Relaxed structures: Im-3m Ta(110) on Pnma LaRhO3(100)

6 cells of Ta(110) on 1 of LaRhO3(100), with [1-1-1] along [001]; the film is strained by −2.3% and −3.4% in the plane and +3.1% along its normal. The learned potential PET-MAD placed the film on the substrate, for up to three pairs of terminations. DFT then relaxed up to 6 Å on each side of the interface, with the rest of the substrate held and the rest of the film rigid, and the same atoms of each slab alone.

The interface (16 La, 48 O, 16 Rh and 30 Ta atoms), relaxed in r2SCAN+rVV10:
110
Lattice="5.5137 0 0 0 7.8813 0 0 0 48" pbc="T T F"
O 0.769 3.782 7.293
O 4.546 7.867 7.304
O 2.494 1.834 7.987
La 5.409 5.768 8.115
La 5.453 1.83 8.383
Rh 2.443 3.696 8.438
O 3.092 5.752 8.416
Rh 2.888 7.808 8.375
O 1.068 7.503 9.383
O 1.229 4.506 9.732
O 4.052 3.386 9.793
O 3.78 0.299 10.117
O 0.588 1.946 10.859
La 2.694 5.976 10.892
Rh 0.016 0.002 11.116
Rh 0.024 3.881 11.158
O 5.002 5.882 11.268
La 2.872 2.018 11.475
O 1.665 4.33 12.338
O 1.663 7.54 12.308
O 4.436 0.39 12.868
O 4.436 3.55 12.868
La 0.083 5.911 13.667
O 2.22 1.97 13.883
Rh 2.757 0 14.014
Rh 2.757 3.941 14.014
O 3.294 5.911 14.145
La 5.431 1.97 14.361
O 1.078 4.331 15.16
O 1.078 7.491 15.16
O 3.834 0.39 15.729
O 3.834 3.55 15.729
La 2.674 5.911 16.527
O 0.537 1.97 16.744
Rh 0 0 16.875
Rh 0 3.941 16.875
O 4.977 5.911 17.005
La 2.84 1.97 17.222
O 1.679 4.331 18.02
O 1.679 7.491 18.02
O 4.436 0.39 18.589
O 4.436 3.55 18.589
La 0.083 5.911 19.388
O 2.22 1.97 19.604
Rh 2.757 0 19.735
Rh 2.757 3.941 19.735
O 3.294 5.911 19.866
La 5.431 1.97 20.082
O 1.078 4.331 20.881
O 1.078 7.491 20.881
O 3.834 0.39 21.45
O 3.834 3.55 21.45
La 2.674 5.911 22.248
O 0.537 1.97 22.465
Rh 0 0 22.595
Rh 0 3.941 22.595
O 4.977 5.911 22.726
La 2.84 1.97 22.943
O 1.679 4.331 23.741
O 1.679 7.491 23.741
O 4.46 0.419 24.313
O 4.456 3.526 24.312
La 0.151 5.934 25.12
Rh 2.748 3.951 25.441
O 2.18 1.971 25.496
O 3.343 5.911 25.525
Rh 2.75 7.868 25.456
La 5.321 1.985 25.881
O 1.155 4.228 26.689
O 1.199 7.576 26.744
O 3.859 0.334 27.125
O 3.836 3.647 27.142
La 2.642 5.827 27.858
La 2.48 1.992 28.097
O 0.18 2.142 28.851
Rh 5.42 4.218 29.011
Rh 4.923 0.213 29.124
O 4.472 6.073 29.509
O 2.835 3.705 30.045
O 1.909 6.555 30.042
Ta 5.434 2.22 30.911
Ta 4.392 4.795 31.249
Ta 1.602 4.894 31.218
Ta 3.515 7.41 31.178
Ta 2.65 2.194 31.44
Ta 0.785 7.612 31.362
Ta 4.492 0.853 33.58
Ta 0.754 3.481 33.572
Ta 2.628 6.125 33.631
Ta 5.381 6.099 33.601
Ta 1.734 0.866 33.702
Ta 3.526 3.506 33.653
Ta 2.641 2.156 36.023
Ta 5.398 2.156 36.023
Ta 1.722 4.783 36.023
Ta 4.479 4.783 36.023
Ta 0.803 7.41 36.023
Ta 3.56 7.41 36.023
Ta 1.724 0.84 38.445
Ta 4.481 0.84 38.445
Ta 0.806 3.467 38.445
Ta 3.562 3.467 38.445
Ta 2.643 6.094 38.445
Ta 5.4 6.094 38.445
Ta 2.645 2.152 40.73
Ta 5.402 2.152 40.73
Ta 1.726 4.779 40.73
Ta 4.483 4.779 40.73
Ta 0.807 7.406 40.73
Ta 3.564 7.406 40.73

The slab of Pnma LaRhO3(100) alone (16 La, 48 O and 16 Rh atoms), relaxed in r2SCAN+rVV10:
80
Lattice="5.5137 0 0 0 7.8813 0 0 0 35.84" pbc="T T F"
O 0.769 3.782 6.908
O 4.546 7.867 6.92
O 2.494 1.834 7.603
La 5.409 5.768 7.73
La 5.453 1.83 7.998
O 3.092 5.752 8.032
Rh 2.888 7.808 7.991
Rh 2.443 3.696 8.054
O 1.068 7.503 8.999
O 1.229 4.506 9.348
O 4.052 3.386 9.408
O 3.78 0.299 9.732
O 0.588 1.946 10.475
La 2.694 5.976 10.507
Rh 0.016 0.002 10.731
Rh 0.024 3.881 10.774
O 5.002 5.882 10.884
La 2.872 2.018 11.091
O 1.663 7.54 11.923
O 1.665 4.33 11.954
O 4.436 0.39 12.484
O 4.436 3.55 12.484
La 0.083 5.911 13.283
O 2.22 1.97 13.499
Rh 2.757 0 13.63
Rh 2.757 3.941 13.63
O 3.294 5.911 13.761
La 5.431 1.97 13.977
O 1.078 4.331 14.776
O 1.078 7.491 14.776
O 3.834 0.39 15.344
O 3.834 3.55 15.344
La 2.674 5.911 16.143
O 0.537 1.97 16.36
Rh 0 0 16.49
Rh 0 3.941 16.49
O 4.977 5.911 16.621
La 2.84 1.97 16.837
O 1.679 4.331 17.636
O 1.679 7.491 17.636
O 4.436 0.39 18.205
O 4.436 3.55 18.205
La 0.083 5.911 19.003
O 2.22 1.97 19.22
Rh 2.757 0 19.351
Rh 2.757 3.941 19.351
O 3.294 5.911 19.481
La 5.431 1.97 19.698
O 1.078 4.331 20.497
O 1.078 7.491 20.497
O 3.834 0.39 21.065
O 3.834 3.55 21.065
La 2.674 5.911 21.864
O 0.537 1.97 22.08
Rh 0 0 22.211
Rh 0 3.941 22.211
O 4.977 5.911 22.342
La 2.84 1.97 22.558
O 1.679 4.331 23.357
O 1.679 7.491 23.357
O 4.416 0.347 23.915
O 4.435 3.57 23.9
La 0.114 5.859 24.745
O 2.26 1.999 24.945
Rh 2.782 3.998 25.069
Rh 2.772 7.877 25.107
La 5.464 1.914 25.332
O 3.334 5.935 25.364
O 1.023 7.593 26.115
O 1.259 4.482 26.396
O 3.973 3.379 26.502
O 3.834 0.35 26.831
O 0.387 2.115 27.773
Rh 5.212 4.178 27.789
La 2.703 6.008 27.838
Rh 0.145 0.03 27.86
La 2.689 2.057 28.147
O 5.28 6.02 28.29
O 3.54 4.071 28.94
O 1.811 7.84 28.938

The strained slab of Im-3m Ta(110) alone (30 Ta atoms), relaxed in r2SCAN+rVV10:
30
Lattice="5.5137 0 0 0 7.8813 0 0 0 23.04" pbc="T T F"
Ta 2.539 2.206 6.831
Ta 5.296 2.206 6.831
Ta 1.621 4.833 6.831
Ta 4.377 4.833 6.831
Ta 0.702 7.46 6.831
Ta 3.458 7.46 6.831
Ta 1.621 0.892 9.156
Ta 4.378 0.892 9.156
Ta 0.702 3.519 9.156
Ta 3.459 3.519 9.156
Ta 2.54 6.146 9.156
Ta 5.297 6.146 9.156
Ta 2.541 2.205 11.518
Ta 5.297 2.205 11.518
Ta 1.622 4.832 11.518
Ta 4.378 4.832 11.518
Ta 0.703 7.459 11.518
Ta 3.459 7.459 11.518
Ta 1.624 0.889 13.939
Ta 4.381 0.889 13.939
Ta 0.705 3.516 13.939
Ta 3.462 3.516 13.939
Ta 2.543 6.144 13.939
Ta 5.3 6.144 13.939
Ta 2.544 2.201 16.225
Ta 5.301 2.201 16.225
Ta 1.625 4.828 16.225
Ta 4.382 4.828 16.225
Ta 0.706 7.455 16.225
Ta 3.463 7.455 16.225

The interface (16 La, 48 O, 16 Rh and 30 Ta atoms), relaxed in r2SCAN+rVV10:
110
Lattice="5.5137 0 0 0 7.8813 0 0 0 48" pbc="T T F"
O 4.577 0.152 7.318
O 4.574 3.784 7.319
La 5.465 5.908 7.96
O 2.372 1.965 8.13
Rh 2.915 0.082 8.368
Rh 2.913 3.846 8.369
O 3.226 5.907 8.411
La 5.485 1.969 8.472
O 1.098 4.309 9.404
O 1.102 7.502 9.407
O 3.773 0.321 10.137
O 3.771 3.627 10.141
La 2.617 5.912 10.796
O 0.523 1.97 10.887
Rh 0.001 0.001 11.113
Rh 0.002 3.937 11.113
O 4.974 5.91 11.268
La 2.795 1.972 11.531
O 1.662 4.318 12.304
O 1.657 7.504 12.309
O 4.436 0.39 12.867
O 4.436 3.55 12.867
La 0.083 5.911 13.665
O 2.22 1.97 13.882
Rh 2.757 0 14.013
Rh 2.757 3.941 14.013
O 3.294 5.911 14.143
La 5.431 1.97 14.36
O 1.078 4.331 15.158
O 1.078 7.491 15.158
O 3.834 0.39 15.727
O 3.834 3.55 15.727
La 2.674 5.911 16.526
O 0.537 1.97 16.742
Rh 0 0 16.873
Rh 0 3.941 16.873
O 4.977 5.911 17.004
La 2.84 1.97 17.22
O 1.679 4.331 18.019
O 1.679 7.491 18.019
O 4.436 0.39 18.587
O 4.436 3.55 18.587
La 0.083 5.911 19.386
O 2.22 1.97 19.603
Rh 2.757 0 19.733
Rh 2.757 3.941 19.733
O 3.294 5.911 19.864
La 5.431 1.97 20.081
O 1.078 4.331 20.879
O 1.078 7.491 20.879
O 3.834 0.39 21.448
O 3.834 3.55 21.448
La 2.674 5.911 22.246
O 0.537 1.97 22.463
Rh 0 0 22.594
Rh 0 3.941 22.594
O 4.977 5.911 22.724
La 2.84 1.97 22.941
O 1.679 4.331 23.74
O 1.679 7.491 23.74
O 4.457 0.413 24.31
O 4.459 3.537 24.309
La 0.156 5.918 25.124
Rh 2.764 3.979 25.444
Rh 2.751 7.871 25.446
O 2.22 1.985 25.527
O 3.342 5.927 25.529
La 5.367 1.977 25.865
O 1.204 4.304 26.707
O 1.186 7.54 26.708
O 3.831 0.278 27.136
O 3.862 3.724 27.138
La 2.68 5.922 27.841
La 2.588 2.016 28.118
O 0.224 2.025 28.363
Rh 5.45 3.931 29.008
Rh 5.234 0.181 29.054
O 4.815 5.972 29.24
O 2.809 4.285 30.022
O 2.461 7.434 30.009
Ta 5.398 5.859 31.132
Ta 0.945 0.513 31.193
Ta 3.704 0.72 31.23
Ta 4.354 3.351 31.172
Ta 1.573 3.178 31.262
Ta 2.656 5.869 31.285
Ta 2.638 1.941 33.615
Ta 5.397 1.934 33.55
Ta 0.781 4.57 33.583
Ta 3.551 4.566 33.642
Ta 1.729 7.193 33.641
Ta 4.499 7.186 33.568
Ta 0.803 0.628 35.998
Ta 3.56 0.628 35.998
Ta 1.722 3.255 35.998
Ta 4.479 3.255 35.998
Ta 2.641 5.882 35.998
Ta 5.398 5.882 35.998
Ta 2.644 1.944 38.419
Ta 5.4 1.944 38.419
Ta 0.806 4.571 38.419
Ta 3.562 4.571 38.419
Ta 1.725 7.198 38.419
Ta 4.481 7.198 38.419
Ta 0.807 0.632 40.704
Ta 3.564 0.632 40.704
Ta 1.726 3.259 40.704
Ta 4.483 3.259 40.704
Ta 2.645 5.886 40.704
Ta 5.402 5.886 40.704

The slab of Pnma LaRhO3(100) alone (16 La, 48 O and 16 Rh atoms), relaxed in r2SCAN+rVV10:
80
Lattice="5.5137 0 0 0 7.8813 0 0 0 35.84" pbc="T T F"
O 4.577 0.152 6.933
O 4.574 3.784 6.934
La 5.465 5.908 7.574
O 2.372 1.965 7.745
Rh 2.915 0.082 7.982
Rh 2.913 3.846 7.984
O 3.226 5.907 8.026
La 5.485 1.969 8.087
O 1.098 4.309 9.019
O 1.102 7.502 9.022
O 3.773 0.321 9.752
O 3.771 3.627 9.755
La 2.617 5.912 10.411
O 0.523 1.97 10.501
Rh 0.001 0.001 10.727
Rh 0.002 3.937 10.728
O 4.974 5.91 10.883
La 2.795 1.972 11.146
O 1.662 4.318 11.919
O 1.657 7.504 11.924
O 4.436 0.39 12.482
O 4.436 3.55 12.482
La 0.083 5.911 13.28
O 2.22 1.97 13.497
Rh 2.757 0 13.627
Rh 2.757 3.941 13.627
O 3.294 5.911 13.758
La 5.431 1.97 13.975
O 1.078 4.331 14.773
O 1.078 7.491 14.773
O 3.834 0.39 15.342
O 3.834 3.55 15.342
La 2.674 5.911 16.14
O 0.537 1.97 16.357
Rh 0 0 16.488
Rh 0 3.941 16.488
O 4.977 5.911 16.619
La 2.84 1.97 16.835
O 1.679 4.331 17.634
O 1.679 7.491 17.634
O 4.436 0.39 18.202
O 4.436 3.55 18.202
La 0.083 5.911 19.001
O 2.22 1.97 19.217
Rh 2.757 0 19.348
Rh 2.757 3.941 19.348
O 3.294 5.911 19.479
La 5.431 1.97 19.695
O 1.078 4.331 20.494
O 1.078 7.491 20.494
O 3.834 0.39 21.063
O 3.834 3.55 21.063
La 2.674 5.911 21.861
O 0.537 1.97 22.078
Rh 0 0 22.209
Rh 0 3.941 22.209
O 4.977 5.911 22.339
La 2.84 1.97 22.556
O 1.679 4.331 23.354
O 1.679 7.491 23.354
O 4.417 0.376 23.91
O 4.416 3.566 23.91
La 0.038 5.911 24.69
O 2.232 1.971 24.953
Rh 2.763 0 25.099
Rh 2.763 3.942 25.099
O 3.272 5.912 25.307
La 5.393 1.971 25.421
O 1.034 4.267 26.085
O 1.034 7.555 26.087
O 3.885 0.374 26.787
O 3.885 3.569 26.787
La 2.784 5.913 27.734
O 0.557 1.972 27.786
Rh 0.22 4.031 27.857
Rh 0.22 7.795 27.858
O 5.168 5.913 28.078
La 2.8 1.972 28.28
O 1.887 4.095 28.905
O 1.887 7.731 28.905
